Relaxed structures: Cmcm LaRh(010) on P63/mmc AlTi4N3(0001)

7 cells of LaRh(010) on 15 of AlTi4N3(0001), with [10-2] along [1-210]; the film is strained by +3.2% and −1.9% in the plane and −0.7% along its normal. The learned potential PET-MAD placed the film on the substrate, for up to three pairs of terminations. DFT then relaxed up to 6 Å on each side of the interface, with the rest of the substrate held and the rest of the film rigid, and the same atoms of each slab alone.

The interface (15 Al, 28 La, 45 N, 28 Rh and 60 Ti atoms), relaxed in r2SCAN+rVV10:
176
Lattice="-4.4677 -7.7383 0 10.4247 -7.7383 0 0 0 34.56" pbc="T T F"
Al 2.974 -12.042 6.948
Al 5.953 -12.042 6.948
Al -1.493 -9.463 6.948
Al 1.485 -9.463 6.948
Al 4.464 -9.463 6.948
Al 7.442 -9.463 6.948
Al -2.982 -6.883 6.948
Al -0.004 -6.883 6.948
Al 2.975 -6.883 6.948
Al 5.953 -6.883 6.948
Al 8.931 -6.883 6.948
Al -1.493 -4.304 6.948
Al 1.485 -4.304 6.948
Al 4.464 -4.304 6.948
Al -0.004 -1.724 6.948
Ti 4.463 -12.899 9.169
Ti 7.442 -12.899 9.169
Ti -0.004 -10.319 9.169
Ti 2.974 -10.319 9.169
Ti 5.953 -10.319 9.169
Ti 8.931 -10.319 9.169
Ti -1.493 -7.74 9.169
Ti 1.485 -7.74 9.169
Ti 4.463 -7.74 9.169
Ti 7.442 -7.74 9.169
Ti 10.42 -7.74 9.169
Ti -0.004 -5.16 9.169
Ti 2.974 -5.16 9.169
Ti 5.953 -5.16 9.169
Ti 1.485 -2.581 9.169
N 5.953 -13.758 10.322
N 1.486 -11.178 10.322
N 4.464 -11.178 10.322
N 7.443 -11.178 10.322
N -2.982 -8.599 10.322
N -0.004 -8.599 10.322
N 2.975 -8.599 10.322
N 5.953 -8.599 10.322
N 8.932 -8.599 10.322
N -1.493 -6.019 10.322
N 1.486 -6.019 10.322
N 4.464 -6.019 10.322
N 7.443 -6.019 10.322
N -0.004 -3.44 10.322
N 2.975 -3.44 10.322
Ti 2.972 -12.038 11.518
Ti 5.95 -12.038 11.518
Ti -1.496 -9.459 11.518
Ti 1.483 -9.459 11.518
Ti 4.461 -9.459 11.518
Ti 7.44 -9.459 11.518
Ti -2.985 -6.88 11.518
Ti -0.007 -6.88 11.518
Ti 2.972 -6.88 11.518
Ti 5.95 -6.88 11.518
Ti 8.929 -6.88 11.518
Ti -1.496 -4.3 11.518
Ti 1.482 -4.3 11.518
Ti 4.461 -4.3 11.518
Ti -0.007 -1.721 11.518
N 4.462 -12.897 12.758
N 7.44 -12.894 12.758
N -0.006 -10.323 12.757
N 2.972 -10.322 12.76
N 5.951 -10.322 12.759
N -1.495 -7.74 12.758
N 1.483 -7.746 12.761
N 4.458 -7.745 12.76
N 7.435 -7.744 12.756
N 10.422 -7.737 12.762
N -0.004 -5.161 12.757
N 2.971 -5.16 12.763
N 5.946 -5.167 12.758
N -1.486 -2.58 12.755
N 1.488 -2.581 12.762
Ti 5.954 -13.75 14.017
Ti 1.473 -11.191 14.011
Ti 4.462 -11.179 14.024
Ti 7.452 -11.162 14.019
Ti -2.979 -8.607 14.027
Ti -0.018 -8.607 14.014
Ti 2.977 -8.61 14.033
Ti 5.943 -8.605 14.021
Ti 8.916 -8.599 14.01
Ti -1.497 -6.016 14.016
Ti 1.486 -6.035 14.02
Ti 4.448 -6.031 14.021
Ti 7.445 -6.021 14.016
Ti 0.005 -3.443 14.014
Ti 2.98 -3.438 14.037
N 2.978 -12.055 15.22
N 5.96 -12.029 15.222
N -1.498 -9.468 15.246
N 1.483 -9.47 15.21
N 4.454 -9.473 15.236
N 7.451 -9.442 15.233
N -2.996 -6.878 15.224
N -0.012 -6.882 15.216
N 2.957 -6.897 15.219
N 5.934 -6.894 15.209
N 8.924 -6.865 15.217
N -1.475 -4.287 15.226
N 1.492 -4.304 15.224
N 4.465 -4.315 15.232
N 0.002 -1.716 15.213
Ti 5.973 -5.217 16.344
Ti 4.456 -12.902 16.406
Ti 0.004 -10.333 16.364
Ti 2.948 -10.347 16.367
Ti 5.999 -10.335 16.352
Ti 8.945 -10.296 16.364
Ti 1.46 -7.773 16.354
Ti 4.446 -7.763 16.412
Ti -1.53 -7.694 16.36
Ti 7.42 -7.711 16.351
Ti 10.405 -7.748 16.359
Ti -0.008 -5.192 16.372
Ti -2.953 -5.115 16.361
Ti 2.967 -5.137 16.358
Ti 1.501 -2.564 16.424
Rh -1.263 -6.126 18.397
Rh 3.29 -13.317 18.549
Rh 7.44 -11.308 18.5
Rh 0.794 -1.066 18.52
Rh 1.97 -9.277 18.617
Rh 5.602 -7.384 18.581
Rh 2.693 -3.772 18.568
La 6.264 -13.726 19.228
La 4.606 -10.244 19.189
La 8.144 -8.604 19.238
La 2.587 -6.699 19.17
La 5.447 -4.256 19.222
La -0.883 -8.861 19.251
La -0.074 -3.727 19.278
Rh -0.343 -1.313 21.166
Rh 0.902 -10.079 21.29
Rh 3.391 -8.513 21.341
Rh 6.345 -11.41 21.397
Rh 7.122 -6.171 21.401
Rh 1.769 -4.862 21.41
Rh -2.291 -7.271 21.454
La -1.644 -4.462 22.113
La 3.231 -11.191 22.216
La 6.471 -8.822 22.177
La 0.767 -7.566 22.23
La 4.304 -5.592 22.2
La 2.018 -2.28 22.168
La 5.38 -14.371 22.314
La 6.036 -11.618 24.691
La 0.291 -10.513 24.691
La 9.44 -9.407 24.691
La 3.695 -8.302 24.691
La -2.049 -7.196 24.691
La 7.099 -6.091 24.691
La 1.355 -4.985 24.691
Rh 5.507 -14.378 25.222
Rh 3.167 -11.062 25.222
Rh 6.571 -8.851 25.222
Rh 0.827 -7.746 25.222
Rh 4.231 -5.535 25.222
Rh -1.513 -4.429 25.222
Rh 1.891 -2.218 25.222
Rh 4.882 -9.98 27.21
Rh -0.862 -8.875 27.21
Rh 8.286 -7.769 27.21
Rh 2.542 -6.664 27.21
Rh -3.202 -5.558 27.21
Rh 5.946 -4.453 27.21
Rh 0.202 -3.347 27.21
La 4.341 -12.737 27.796
La 7.745 -10.526 27.796
La 2.001 -9.42 27.796
La 5.405 -7.209 27.796
La -0.339 -6.104 27.796
La 3.065 -3.893 27.796
La 0.725 -0.576 27.796

The strained slab of Cmcm LaRh(010) alone (28 La and 28 Rh atoms), relaxed in r2SCAN+rVV10:
56
Lattice="-4.4677 -7.7383 0 10.4247 -7.7383 0 0 0 22.4" pbc="T T F"
La 4.841 -9.988 6.727
La -0.863 -8.845 6.728
La 8.239 -7.805 6.731
La 2.479 -6.633 6.723
La -3.223 -5.591 6.724
La 5.91 -4.437 6.731
La 0.113 -3.372 6.725
Rh 3.149 -4.045 7.348
Rh 0.598 -0.497 7.34
Rh 4.121 -12.524 7.356
Rh 7.813 -10.723 7.391
Rh 1.829 -9.218 7.38
Rh 5.548 -7.458 7.37
Rh -0.385 -6.078 7.394
Rh 5.978 -11.665 9.286
Rh 0.257 -10.532 9.299
Rh 9.408 -9.421 9.303
Rh 3.671 -8.304 9.284
Rh -2.096 -7.245 9.293
Rh 7.068 -6.11 9.298
Rh 1.341 -4.967 9.3
La 5.446 -14.379 9.904
La 3.1 -11.042 9.915
La 6.559 -8.915 9.915
La 0.777 -7.741 9.921
La 4.222 -5.586 9.905
La -1.544 -4.468 9.921
La 1.858 -2.242 9.894
La 6.001 -11.638 12.426
La 0.257 -10.532 12.426
La 9.405 -9.427 12.426
La 3.661 -8.321 12.426
La -2.084 -7.216 12.426
La 7.065 -6.11 12.426
La 1.32 -5.005 12.426
Rh 5.473 -14.398 12.957
Rh 3.132 -11.082 12.957
Rh 6.536 -8.87 12.957
Rh 0.792 -7.765 12.957
Rh 4.196 -5.554 12.957
Rh -1.548 -4.449 12.957
Rh 1.856 -2.238 12.957
Rh 7.188 -13.316 14.944
Rh 4.847 -10 14.944
Rh -0.897 -8.894 14.944
Rh 8.251 -7.789 14.944
Rh 2.507 -6.683 14.944
Rh 5.911 -4.473 14.944
Rh 0.167 -3.367 14.944
La 4.306 -12.756 15.53
La 7.71 -10.545 15.53
La 1.966 -9.44 15.53
La 5.37 -7.229 15.53
La -0.374 -6.123 15.53
La 3.03 -3.912 15.53
La 0.69 -0.596 15.53

The interface (15 Al, 28 La, 45 N, 28 Rh and 60 Ti atoms), relaxed in r2SCAN+rVV10:
176
Lattice="-4.4677 -7.7383 0 10.4247 -7.7383 0 0 0 33.6" pbc="T T F"
Ti 4.47 -12.903 6.557
Ti 0.002 -10.324 6.557
Ti 2.98 -10.324 6.557
Ti 5.959 -10.324 6.557
Ti -1.487 -7.744 6.557
Ti 1.491 -7.744 6.557
Ti 4.47 -7.744 6.557
Ti 7.448 -7.744 6.557
Ti -2.977 -5.165 6.557
Ti 0.002 -5.165 6.557
Ti 2.98 -5.165 6.557
Ti 5.959 -5.165 6.557
Ti -1.487 -2.586 6.557
Ti 1.491 -2.586 6.557
Ti 0.002 -0.006 6.557
N 2.98 -12.038 7.691
N 5.958 -12.038 7.691
N -1.488 -9.459 7.691
N 1.49 -9.459 7.691
N 4.469 -9.459 7.691
N 7.447 -9.459 7.691
N -2.977 -6.879 7.691
N 0.001 -6.879 7.691
N 2.98 -6.879 7.691
N 5.958 -6.879 7.691
N 8.937 -6.879 7.691
N -1.488 -4.3 7.691
N 1.491 -4.3 7.691
N 4.469 -4.3 7.691
N 0.001 -1.72 7.691
Ti 5.957 -13.758 8.922
Ti 1.49 -11.178 8.922
Ti 4.468 -11.178 8.922
Ti 7.447 -11.178 8.922
Ti -2.978 -8.599 8.922
Ti 0 -8.599 8.922
Ti 2.979 -8.599 8.922
Ti 5.957 -8.599 8.922
Ti 8.936 -8.599 8.922
Ti -1.489 -6.02 8.922
Ti 1.49 -6.02 8.922
Ti 4.468 -6.02 8.922
Ti 7.447 -6.02 8.922
Ti 0.001 -3.44 8.922
Ti 2.979 -3.44 8.922
N 4.472 -12.898 10.16
N 0.004 -10.319 10.16
N 2.983 -10.319 10.16
N 5.961 -10.319 10.16
N -4.463 -7.739 10.16
N -1.485 -7.739 10.16
N 1.494 -7.739 10.16
N 4.472 -7.739 10.16
N 7.45 -7.739 10.16
N -2.974 -5.16 10.16
N 0.004 -5.16 10.16
N 2.983 -5.16 10.16
N 5.961 -5.16 10.16
N -1.485 -2.581 10.16
N 1.494 -2.581 10.16
Ti 2.982 -12.034 11.417
Ti 5.95 -12.035 11.407
Ti -1.484 -9.463 11.392
Ti 4.476 -9.467 11.407
Ti 7.452 -9.457 11.415
Ti 1.499 -9.439 11.416
Ti -2.981 -6.873 11.393
Ti 0.02 -6.867 11.421
Ti 2.982 -6.881 11.413
Ti 5.961 -6.869 11.412
Ti 8.942 -6.888 11.412
Ti -1.472 -4.301 11.419
Ti 1.485 -4.294 11.421
Ti 4.479 -4.303 11.405
Ti 0.002 -1.721 11.412
N 5.949 -13.765 12.603
N 1.493 -11.187 12.615
N 4.462 -11.182 12.621
N 7.452 -11.17 12.62
N -2.966 -8.596 12.585
N 0.035 -8.592 12.609
N 2.972 -8.589 12.628
N 5.97 -8.609 12.609
N 8.937 -8.609 12.62
N -1.477 -5.993 12.605
N 1.49 -6.013 12.644
N 4.486 -6.004 12.607
N 7.443 -6.028 12.627
N -0.006 -3.455 12.642
N 2.979 -3.425 12.6
Ti 4.459 -12.904 13.749
Ti 7.435 -12.898 13.734
Ti 0.009 -10.31 13.734
Ti 2.971 -10.319 13.75
Ti -1.458 -7.719 13.68
Ti 4.488 -7.724 13.698
Ti 2.999 -5.139 13.715
Ti 0.009 -0.018 13.741
Ti 5.938 -10.336 13.782
Ti 7.461 -7.764 13.778
Ti 0.001 -5.161 13.85
Ti 5.954 -5.161 13.838
Ti -1.479 -2.576 13.79
Ti 1.478 -2.572 13.75
Ti 1.504 -7.715 13.866
Al -1.516 -9.359 15.736
Al -2.903 -6.955 15.743
Al 4.388 -9.292 15.893
Al 7.284 -9.673 16.021
Al 1.425 -9.492 16.008
Al 6.139 -7.004 15.977
Al 9.029 -6.889 15.954
Al 3.321 -6.66 16.004
Al -1.674 -4.322 16.003
Al 1.697 -4.272 15.975
Al 5.981 -12.126 16.091
Al 2.949 -11.919 16.097
Al 4.505 -4.117 16.078
Al -0.144 -6.893 16.247
Al 0.133 -1.646 16.278
Rh 4.258 -13.144 17.885
Rh 4.789 -7.804 17.908
Rh 2.988 -5.058 17.982
Rh 7.653 -11.17 18.107
Rh 1.907 -10.617 18.195
La 4.883 -10.597 18.733
La -1.148 -9.88 18.664
La 2.029 -7.735 18.699
La -3.418 -6.409 18.657
La 0.033 -4.29 18.706
La 8.116 -8.343 18.752
La 5.81 -5.414 18.776
Rh -0.593 -7.029 18.896
Rh 0.37 -1.482 18.915
Rh 5.771 -12.537 21.003
Rh 3.448 -9.184 21.004
Rh 4.569 -3.617 20.982
Rh -1.315 -2.609 21.003
Rh -2.291 -8.103 21.067
Rh 1.115 -5.855 21.096
Rh 6.857 -7.024 21.191
La 2.973 -11.926 21.644
La 3.946 -6.417 21.615
La 0.563 -8.663 21.737
La 9.764 -7.509 21.73
La -1.766 -5.288 21.695
La 1.658 -3.115 21.709
La 6.376 -9.75 21.754
La 5.807 -12.505 24.193
La 3.467 -9.188 24.193
La -2.278 -8.083 24.193
La 6.87 -6.977 24.193
La 1.126 -5.872 24.193
La 4.53 -3.661 24.193
La -1.214 -2.555 24.193
Rh 2.938 -11.949 24.724
Rh 6.342 -9.738 24.724
Rh 0.598 -8.632 24.724
Rh 9.746 -7.527 24.724
Rh 4.002 -6.421 24.724
Rh -1.742 -5.316 24.724
Rh 1.662 -3.105 24.724
Rh 4.653 -10.867 26.712
Rh -1.091 -9.762 26.712
Rh 8.057 -8.656 26.712
Rh 2.313 -7.551 26.712
Rh -3.431 -6.445 26.712
Rh 5.717 -5.34 26.712
Rh -0.027 -4.234 26.712
La 4.112 -13.623 27.297
La 7.516 -11.412 27.297
La 1.772 -10.307 27.297
La 5.176 -8.096 27.297
La -0.568 -6.99 27.297
La 2.836 -4.779 27.297
La 0.496 -1.463 27.297
